Relaxed crystal structures

Ta3Nb2B6 (Cmmm), relaxed in r2SCAN:
{"group": "Cmmm", "cell": {"a": 3.147, "b": 22.725, "c": 3.292}, "sites": [["Ta", "2a", 0, 0, 0], ["Ta", "4j", 0, 0.1944, 0.5], ["Nb", "4i", 0, 0.3857, 0], ["B", "4i", 0, 0.2731, 0], ["B", "4j", 0, 0.0818, 0.5], ["B", "4j", 0, 0.4605, 0.5]]}

Ta2Nb3Mo2 (R-3m), relaxed in r2SCAN:
{"group": "R-3m", "cell": {"a": 4.61, "c": 19.657}, "sites": [["Ta", "6c", 0, 0, 0.4247], ["Nb", "3a", 0, 0, 0], ["Nb", "6c", 0, 0, 0.147], ["Mo", "6c", 0, 0, 0.2854]]}

Ta2Nb5Ir (I4/mmm), relaxed in r2SCAN:
{"group": "I4/mmm", "cell": {"a": 4.595, "c": 13.155}, "sites": [["Ta", "4e", 0, 0, 0.2468], ["Nb", "2a", 0, 0, 0], ["Nb", "8g", 0, 0.5, 0.1228], ["Ir", "2b", 0, 0, 0.5]]}

Ta5Nb5W2 (C2/m), relaxed in r2SCAN:
{"group": "C2/m", "cell": {"a": 9.842, "b": 4.637, "c": 9.813, "beta": 109.37}, "sites": [["Ta", "2a", 0, 0, 0], ["Ta", "4i", 0.162, 0, 0.5037], ["Ta", "4i", 0.2545, 0, 0.254], ["Nb", "2d", 0, 0.5, 0.5], ["Nb", "4i", 0.3276, 0, 0.9942], ["Nb", "4i", 0.4219, 0, 0.7507], ["W", "4i", 0.0821, 0, 0.751]]}
